Relaxed point defects in InAlN2 (Pmc21)

Each is one defect in a periodic cell, named by the atoms that it adds and removes. Nearby atoms may have rearranged, and its site needn't be the most stable one. Unless it was free, the lattice is the bulk crystal's, which may come from another functional.

One interstitial Co atom (Al16CoIn16N32, charge +1, atomic moments summing to 1.9 μB), loosely relaxed in r2SCAN:
65
Lattice="-6.5878 5.771 5.3722 -6.5878 5.771 -5.3722 -6.5878 -5.771 5.3722" pbc="T T T"
In -9.876 4.742 -2.679
In -6.591 4.742 -2.678
N -9.875 6.844 -2.174
N -8.233 3.631 -1.866
N -4.965 3.626 -1.858
In -10.026 1.138 -0.153
In -6.438 1.138 -0.154
In -3.264 1.014 0.005
Al -11.538 3.829 0.016
Al -8.231 3.807 0.013
Al -4.926 3.829 0.016
In -13.17 6.816 0.021
In -9.884 6.753 0.002
Al -11.516 9.593 0.003
N -13.179 4.7 0.49
N -9.88 4.653 0.52
N -6.584 4.653 0.521
N -13.165 10.452 0.512
N -11.57 2.137 0.825
N -8.232 2.074 0.817
N -4.893 2.136 0.824
N -11.501 7.895 0.789
Co -8.232 0.025 1.135
Al -14.821 7.738 2.643
Al -11.502 7.729 2.649
Al -14.819 1.926 2.678
Al -11.539 1.952 2.701
Al -8.232 2.006 2.739
Al -4.925 1.952 2.701
In -13.176 4.733 2.67
In -9.893 4.756 2.702
In -6.571 4.756 2.702
In -9.914 -1.04 2.813
In -6.551 -1.039 2.813
N -16.476 6.859 3.105
N -13.165 6.861 3.105
N -13.176 1.073 3.198
N -9.882 1.111 3.204
N -6.583 1.112 3.204
N -9.882 6.86 3.19
N -8.232 -2.157 3.523
N -4.913 -2.145 3.514
N -14.82 3.631 3.458
N -11.54 3.66 3.5
N -8.233 3.698 3.497
N -4.924 3.659 3.5
Al -14.82 3.706 5.307
In -6.61 -4.756 5.377
Al -8.232 -1.966 5.387
In -13.169 0.982 5.375
In -9.886 1.046 5.394
Al -11.537 3.822 5.375
Al -8.233 3.836 5.367
N -9.873 -1.072 5.861
N -16.434 4.689 5.894
N -13.207 4.689 5.895
N -9.889 4.681 5.883
N -8.231 -3.66 6.188
N -14.821 2.067 6.172
N -11.553 2.124 6.162
N -8.234 2.139 6.156
In -9.876 -1.04 8.042
Al -11.55 1.958 8.022
Al -14.82 1.941 8.054
N -13.17 1.089 8.563

One interstitial Co atom (Al16CoIn16N32, charge -1), loosely relaxed in r2SCAN:
65
Lattice="-6.5878 5.771 5.3722 -6.5878 5.771 -5.3722 -6.5878 -5.771 5.3722" pbc="T T T"
In -9.878 4.783 -2.642
In -6.588 4.781 -2.642
N -9.885 6.917 -2.23
N -8.234 3.59 -1.993
N -4.934 3.667 -1.912
Al -8.23 3.573 -0.147
In -13.185 1.027 0.025
In -9.93 1.009 -0.031
In -6.535 1.009 -0.03
In -3.28 1.028 0.027
Al -11.558 3.818 -0.034
Al -4.908 3.819 -0.033
In -9.87 6.926 -0.043
Al -11.558 9.609 -0.013
N -9.928 4.609 0.401
N -6.537 4.609 0.403
N -13.188 4.684 0.488
N -13.189 10.461 0.531
N -8.233 1.981 0.777
N -11.533 2.131 0.79
N -4.933 2.131 0.79
N -11.549 7.915 0.791
Co -8.235 5.375 0.884
Al -14.822 7.673 2.623
In -9.871 -1.036 2.651
In -6.595 -1.035 2.651
Al -8.233 1.929 2.671
Al -14.82 1.999 2.661
Al -11.507 1.98 2.656
Al -4.958 1.981 2.656
In -13.145 4.753 2.662
In -9.822 4.77 2.714
In -6.644 4.771 2.715
Al -11.528 7.738 2.67
N -13.168 1.145 3.142
N -9.891 1.073 3.16
N -6.575 1.074 3.162
N -16.476 6.857 3.163
N -13.168 6.857 3.163
N -9.907 6.91 3.245
N -8.233 -2.097 3.491
N -4.945 -2.104 3.46
N -14.821 3.701 3.467
N -11.497 3.674 3.477
N -4.969 3.674 3.478
N -8.233 3.56 3.567
In -9.897 1.009 5.339
In -6.571 1.01 5.341
In -13.185 1.153 5.329
Al -14.82 3.911 5.337
Al -8.233 -1.947 5.353
Al -11.497 3.838 5.358
Al -8.233 3.785 5.409
N -16.5 4.704 5.839
N -13.142 4.705 5.84
N -9.866 -1.088 5.861
N -9.866 4.689 5.901
N -8.234 2.057 6.147
N -8.232 -3.629 6.171
N -11.506 2.145 6.162
N -14.822 2.323 6.227
In -9.909 -1.017 8.035
Al -11.527 1.968 8.041
Al -14.821 1.953 8.055
N -13.148 1.139 8.616

One interstitial Co atom (Al16CoIn16N32, atomic moments summing to 1 μB), loosely relaxed in r2SCAN:
65
Lattice="-6.5878 5.771 5.3722 -6.5878 5.771 -5.3722 -6.5878 -5.771 5.3722" pbc="T T T"
In -6.591 4.739 -2.698
N -9.905 6.88 -2.307
N -8.234 3.628 -1.922
N -4.947 3.66 -1.901
In -10.045 6.888 -0.191
Al -8.232 3.749 -0.057
In -13.164 1.027 0.025
In -9.878 0.997 -0.019
In -6.588 0.998 -0.02
In -3.301 1.027 0.026
Al -11.519 3.814 -0.024
Al -4.947 3.816 -0.024
Al -11.555 9.602 -0.019
N -13.17 4.673 0.497
N -9.884 4.659 0.465
N -6.583 4.659 0.466
N -13.187 10.455 0.498
N -11.499 2.121 0.769
N -8.233 2.083 0.788
N -4.966 2.122 0.768
N -11.578 7.909 0.798
Co -8.236 5.924 0.994
Al -14.821 1.971 2.634
Al -11.484 1.975 2.626
Al -4.982 1.975 2.625
In -9.884 -1.032 2.672
In -6.581 -1.033 2.672
In -3.289 -1.032 2.673
Al -8.233 1.935 2.669
In -13.163 4.738 2.682
In -9.838 4.762 2.713
In -6.629 4.762 2.713
Al -14.822 7.7 2.666
Al -11.535 7.723 2.682
N -13.149 1.109 3.066
N -9.881 1.073 3.172
N -6.585 1.074 3.171
N -16.464 6.845 3.175
N -13.178 6.847 3.174
N -9.91 6.889 3.235
N -8.233 -2.095 3.485
N -4.931 -2.112 3.471
N -14.82 3.641 3.489
N -8.233 3.587 3.528
N -11.508 3.653 3.475
N -4.959 3.653 3.475
In -13.009 1.114 5.184
Al -8.232 -1.95 5.354
In -9.854 1.004 5.358
In -6.614 1.004 5.358
Al -14.82 3.801 5.371
Al -11.5 3.83 5.354
Al -8.233 3.797 5.377
N -9.882 -1.099 5.869
N -16.477 4.66 5.859
N -13.166 4.662 5.859
N -9.869 4.684 5.869
N -8.232 -3.641 6.148
N -14.821 2.114 6.21
N -11.478 2.137 6.17
N -8.234 2.098 6.175
In -9.89 -1.034 8.054
Al -14.821 1.956 8.11
Al -11.519 1.951 8.054
N -13.145 1.117 8.607

One interstitial Co atom (Al16CoIn16N32, charge +2, atomic moments summing to 2.9 μB), loosely relaxed in r2SCAN:
65
Lattice="-6.5878 5.771 5.3722 -6.5878 5.771 -5.3722 -6.5878 -5.771 5.3722" pbc="T T T"
In -6.564 4.765 -2.693
N -9.879 6.898 -2.172
N -4.975 3.628 -1.856
N -8.257 3.664 -1.861
Co -9.881 2.842 -0.972
In -6.571 1.017 0.002
In -3.29 1.049 -0.03
Al -4.925 3.811 0.022
In -9.879 6.782 0.001
Al -11.546 9.528 0.012
Al -11.672 3.895 0.081
Al -8.086 3.895 0.083
In -9.877 0.753 0.3
N -9.878 4.622 0.46
N -13.171 10.442 0.507
N -13.243 4.722 0.552
N -6.514 4.722 0.552
N -11.501 2.129 0.762
N -8.253 2.128 0.763
N -4.938 2.113 0.809
N -11.541 7.837 0.802
In -3.291 -0.894 2.583
Al -14.758 7.712 2.642
In -6.607 -1.004 2.678
Al -14.82 1.974 2.683
Al -11.528 1.965 2.674
Al -8.227 1.967 2.674
Al -4.938 1.975 2.683
In -16.467 4.766 2.708
In -13.189 4.764 2.739
In -9.879 4.752 2.697
In -6.568 4.765 2.738
Al -11.53 7.709 2.677
In -9.88 -1.094 2.797
N -9.877 1.067 3.135
N -13.17 1.096 3.172
N -6.587 1.096 3.174
N -13.166 6.861 3.2
N -9.878 6.859 3.165
N -16.467 6.929 3.252
N -8.196 -2.141 3.515
N -4.916 -2.105 3.512
N -14.83 3.665 3.506
N -11.526 3.654 3.474
N -8.231 3.657 3.474
N -4.928 3.665 3.507
In -6.597 -4.754 5.376
Al -8.245 -1.96 5.394
In -13.15 1.031 5.354
In -9.88 1.026 5.352
In -6.606 1.032 5.356
Al -14.799 3.756 5.384
Al -11.523 3.82 5.352
Al -8.235 3.821 5.353
N -9.879 4.699 5.829
N -9.879 -1.075 5.887
N -13.175 4.671 5.879
N -16.466 4.512 5.97
N -8.231 -3.657 6.182
N -14.803 2.066 6.174
N -11.516 2.126 6.163
N -8.243 2.126 6.161
Al -14.815 1.939 8.05
Al -11.589 1.941 8.015
N -13.18 1.091 8.573

One interstitial Ni atom (Al16In16N32Ni, charge +2, atomic moments summing to 1.9 μB), loosely relaxed in r2SCAN:
65
Lattice="-6.5878 5.771 5.3722 -6.5878 5.771 -5.3722 -6.5878 -5.771 5.3722" pbc="T T T"
In -6.568 4.765 -2.696
N -9.879 6.892 -2.178
N -4.975 3.629 -1.86
N -8.265 3.664 -1.85
Ni -9.879 2.874 -0.866
In -6.575 1.018 0
In -3.291 1.047 -0.027
Al -4.921 3.812 0.019
In -9.877 6.779 -0.006
Al -11.547 9.52 0.011
Al -11.693 3.905 0.073
Al -8.065 3.906 0.074
In -9.879 0.733 0.251
N -9.879 4.616 0.457
N -13.171 10.44 0.505
N -13.255 4.728 0.554
N -6.502 4.728 0.555
N -11.49 2.134 0.744
N -8.269 2.134 0.745
N -4.941 2.114 0.807
N -11.543 7.829 0.8
In -3.289 -0.913 2.591
In -6.603 -1.006 2.675
Al -14.821 1.972 2.681
Al -11.524 1.967 2.663
Al -8.234 1.968 2.664
Al -4.937 1.973 2.68
In -16.467 4.768 2.708
In -13.192 4.767 2.739
In -9.878 4.751 2.694
In -6.565 4.767 2.74
Al -14.78 7.714 2.659
Al -11.533 7.706 2.676
In -9.879 -1.088 2.791
N -9.879 1.07 3.135
N -13.165 1.097 3.166
N -6.592 1.098 3.166
N -13.173 6.864 3.2
N -9.879 6.858 3.165
N -16.467 6.928 3.281
N -8.196 -2.141 3.513
N -4.905 -2.106 3.521
N -14.831 3.662 3.505
N -11.527 3.655 3.469
N -8.23 3.655 3.471
N -4.927 3.662 3.506
In -6.596 -4.754 5.371
Al -8.25 -1.959 5.392
In -13.141 1.037 5.354
In -9.879 1.028 5.352
In -6.618 1.038 5.354
Al -14.799 3.75 5.382
Al -11.521 3.819 5.35
Al -8.237 3.82 5.352
N -9.879 4.699 5.83
N -9.879 -1.073 5.887
N -13.175 4.669 5.875
N -16.467 4.5 5.971
N -8.228 -3.657 6.179
N -14.802 2.059 6.172
N -11.509 2.131 6.172
N -8.249 2.131 6.173
Al -14.812 1.936 8.048
Al -11.565 1.943 8.03
N -13.173 1.094 8.571

One interstitial Ni atom (Al16In16N32Ni, charge +4), loosely relaxed in r2SCAN:
65
Lattice="-6.5878 5.771 5.3722 -6.5878 5.771 -5.3722 -6.5878 -5.771 5.3722" pbc="T T T"
In -6.549 4.781 -2.705
N -9.88 6.891 -2.196
N -4.992 3.621 -1.861
N -8.348 3.632 -1.788
Ni -9.875 2.883 -0.722
In -6.571 1.013 -0.016
In -3.293 1.055 -0.037
Al -4.921 3.818 0.022
In -9.878 6.798 -0.038
Al -11.552 9.497 0.014
Al -11.736 3.937 0.088
Al -8.021 3.944 0.089
In -9.884 0.649 0.217
N -9.877 4.564 0.433
N -13.169 10.44 0.512
N -13.277 4.749 0.558
N -6.478 4.75 0.558
N -11.421 2.157 0.687
N -8.342 2.159 0.677
N -4.954 2.117 0.797
N -11.553 7.8 0.786
In -3.291 -0.903 2.563
In -6.623 -0.99 2.667
Al -14.817 1.974 2.673
Al -11.496 1.973 2.66
Al -8.264 1.973 2.656
Al -4.942 1.974 2.671
In -16.465 4.725 2.694
In -13.199 4.776 2.745
In -9.878 4.754 2.733
In -6.559 4.775 2.745
Al -14.777 7.71 2.67
Al -11.54 7.692 2.662
In -9.876 -1.1 2.806
N -13.151 1.102 3.138
N -9.879 1.058 3.122
N -6.609 1.104 3.135
N -9.879 6.859 3.147
N -13.178 6.868 3.202
N -16.466 7.004 3.37
N -8.177 -2.152 3.513
N -14.828 3.664 3.51
N -11.532 3.653 3.463
N -8.225 3.652 3.46
N -4.929 3.665 3.509
N -4.82 -2.138 3.585
In -9.88 1.043 5.345
In -13.114 1.052 5.343
In -6.644 1.051 5.341
Al -11.517 3.822 5.35
Al -8.24 3.82 5.348
In -6.601 -4.756 5.357
Al -8.248 -1.954 5.396
Al -14.793 3.727 5.387
N -9.878 4.709 5.813
N -9.878 -1.06 5.885
N -13.176 4.668 5.884
N -16.467 4.449 5.994
N -8.218 -3.655 6.171
N -14.794 2.03 6.159
N -11.499 2.142 6.193
N -8.26 2.141 6.192
Al -14.805 1.921 8.035
Al -11.567 1.941 8.044
N -13.166 1.097 8.575

One interstitial Ni atom (Al16In16N32Ni), loosely relaxed in r2SCAN:
65
Lattice="-6.5878 5.771 5.3722 -6.5878 5.771 -5.3722 -6.5878 -5.771 5.3722" pbc="T T T"
In -9.878 4.754 -2.683
In -6.589 4.754 -2.683
N -9.892 6.885 -2.258
N -8.234 3.622 -1.939
N -4.942 3.663 -1.902
Al -8.233 3.694 -0.082
In -9.977 6.909 -0.115
In -13.174 1.03 0.013
In -9.895 1 -0.021
In -6.572 1 -0.021
In -3.292 1.03 0.013
Al -11.543 3.82 -0.027
Al -4.924 3.82 -0.026
Al -11.549 9.607 -0.013
N -13.184 4.678 0.491
N -9.92 4.661 0.455
N -6.547 4.66 0.456
N -13.184 10.463 0.502
N -11.515 2.126 0.778
N -8.234 2.059 0.786
N -4.951 2.125 0.778
N -11.568 7.916 0.8
Ni -8.233 5.63 0.944
Al -14.821 1.975 2.647
Al -11.501 1.971 2.641
Al -4.965 1.972 2.642
In -9.878 -1.028 2.67
In -6.588 -1.028 2.67
Al -8.233 1.943 2.67
In -13.168 4.747 2.674
In -9.862 4.76 2.719
In -6.605 4.76 2.72
Al -14.821 7.698 2.651
Al -11.533 7.73 2.678
N -13.162 1.114 3.115
N -9.883 1.082 3.17
N -6.583 1.082 3.17
N -16.468 6.853 3.172
N -13.175 6.854 3.172
N -9.9 6.886 3.217
N -8.233 -2.109 3.475
N -4.938 -2.108 3.469
N -8.234 3.608 3.521
N -14.821 3.657 3.48
N -11.518 3.656 3.48
N -4.948 3.656 3.48
Al -8.233 -1.954 5.347
In -13.077 1.138 5.258
In -9.868 1.009 5.355
In -6.598 1.01 5.355
Al -14.822 3.829 5.358
Al -11.505 3.837 5.359
Al -8.233 3.804 5.38
N -9.87 -1.094 5.863
N -16.478 4.675 5.858
N -13.165 4.675 5.858
N -9.87 4.691 5.873
N -8.233 -3.641 6.157
N -14.821 2.149 6.18
N -11.485 2.145 6.172
N -8.233 2.096 6.162
In -9.887 -1.025 8.046
Al -11.522 1.959 8.05
Al -14.821 1.949 8.059
N -13.154 1.114 8.589

One interstitial Ni atom (Al16In16N32Ni, charge +1, atomic moments summing to 0.9 μB), loosely relaxed in r2SCAN:
65
Lattice="-6.5878 5.771 5.3722 -6.5878 5.771 -5.3722 -6.5878 -5.771 5.3722" pbc="T T T"
In -9.875 4.738 -2.672
In -6.59 4.738 -2.672
N -9.876 6.844 -2.177
N -8.232 3.63 -1.856
N -4.949 3.638 -1.867
In -10.066 1.124 -0.173
In -6.399 1.123 -0.173
In -3.26 1.012 0.01
Al -11.542 3.831 0.011
Al -8.232 3.793 0.022
Al -4.923 3.831 0.01
In -9.879 6.75 0.001
In -13.163 6.811 0.039
Al -11.512 9.59 0.002
N -9.879 4.647 0.521
N -6.586 4.647 0.521
N -13.18 4.693 0.496
N -13.163 10.448 0.515
N -11.575 2.14 0.829
N -8.232 2.052 0.837
N -4.89 2.14 0.828
N -11.492 7.896 0.788
Ni -8.234 0.095 1.025
Al -11.489 7.737 2.646
Al -14.82 1.929 2.682
Al -11.535 1.954 2.709
Al -4.929 1.954 2.709
In -13.177 4.731 2.671
In -9.888 4.75 2.705
In -6.577 4.75 2.706
Al -14.82 7.738 2.654
In -9.891 -1.02 2.779
In -6.575 -1.019 2.779
Al -8.233 1.974 2.763
N -16.484 6.866 3.097
N -13.156 6.866 3.097
N -13.176 1.073 3.196
N -9.893 1.109 3.233
N -6.572 1.111 3.233
N -9.879 6.856 3.196
N -8.232 -2.147 3.513
N -4.929 -2.133 3.506
N -14.82 3.632 3.463
N -11.541 3.664 3.502
N -8.233 3.682 3.503
N -4.923 3.664 3.501
Al -14.82 3.709 5.317
In -6.615 -4.759 5.382
Al -8.232 -1.961 5.379
In -13.173 0.98 5.374
In -9.889 1.039 5.412
Al -11.54 3.819 5.375
Al -8.232 3.825 5.375
N -9.872 -1.079 5.868
N -16.431 4.693 5.885
N -13.21 4.693 5.886
N -9.89 4.677 5.887
N -8.232 -3.655 6.188
N -14.821 2.069 6.176
N -11.561 2.125 6.161
N -8.233 2.132 6.168
In -9.875 -1.04 8.043
Al -11.563 1.967 8.019
Al -14.82 1.943 8.057
N -13.173 1.085 8.568

One interstitial Ni atom (Al16In16N32Ni, charge +3, atomic moments summing to 0.9 μB), loosely relaxed in r2SCAN:
65
Lattice="-6.5878 5.771 5.3722 -6.5878 5.771 -5.3722 -6.5878 -5.771 5.3722" pbc="T T T"
In -6.557 4.773 -2.698
N -9.878 6.89 -2.186
N -4.979 3.623 -1.857
N -8.291 3.659 -1.828
Ni -9.88 2.899 -0.817
In -6.564 1.008 -0.004
In -3.289 1.046 -0.037
Al -4.917 3.812 0.025
In -9.878 6.78 -0.03
Al -11.546 9.515 0.013
Al -11.738 3.896 0.068
Al -8.021 3.89 0.076
In -9.872 0.722 0.273
N -9.879 4.547 0.403
N -13.17 10.435 0.511
N -13.27 4.736 0.558
N -6.489 4.735 0.558
N -11.478 2.135 0.728
N -8.27 2.131 0.738
N -4.939 2.112 0.802
N -11.54 7.816 0.791
In -3.294 -0.907 2.574
In -6.617 -0.998 2.673
Al -14.822 1.973 2.674
Al -11.521 1.965 2.663
Al -8.231 1.964 2.667
Al -4.934 1.973 2.675
In -9.879 4.734 2.71
In -16.467 4.757 2.715
In -13.194 4.772 2.741
In -6.564 4.773 2.741
Al -14.763 7.73 2.66
Al -11.535 7.698 2.668
In -9.881 -1.096 2.792
N -9.878 1.066 3.124
N -9.879 6.844 3.143
N -13.165 1.099 3.161
N -6.59 1.099 3.164
N -13.174 6.866 3.201
N -16.468 7.033 3.346
N -8.196 -2.147 3.515
N -4.888 -2.105 3.537
N -14.832 3.669 3.506
N -11.533 3.65 3.466
N -8.225 3.651 3.467
N -4.927 3.669 3.507
In -9.879 1.04 5.342
In -6.601 -4.761 5.367
Al -8.254 -1.959 5.397
In -13.133 1.041 5.353
In -6.626 1.042 5.353
Al -14.8 3.744 5.384
Al -11.521 3.819 5.351
Al -8.238 3.819 5.352
N -9.879 4.7 5.822
N -9.88 -1.057 5.9
N -13.176 4.664 5.88
N -16.467 4.493 5.972
N -8.227 -3.659 6.174
N -14.805 2.045 6.163
N -11.506 2.132 6.178
N -8.252 2.133 6.179
Al -14.812 1.929 8.04
Al -11.584 1.963 8.032
N -13.172 1.096 8.573
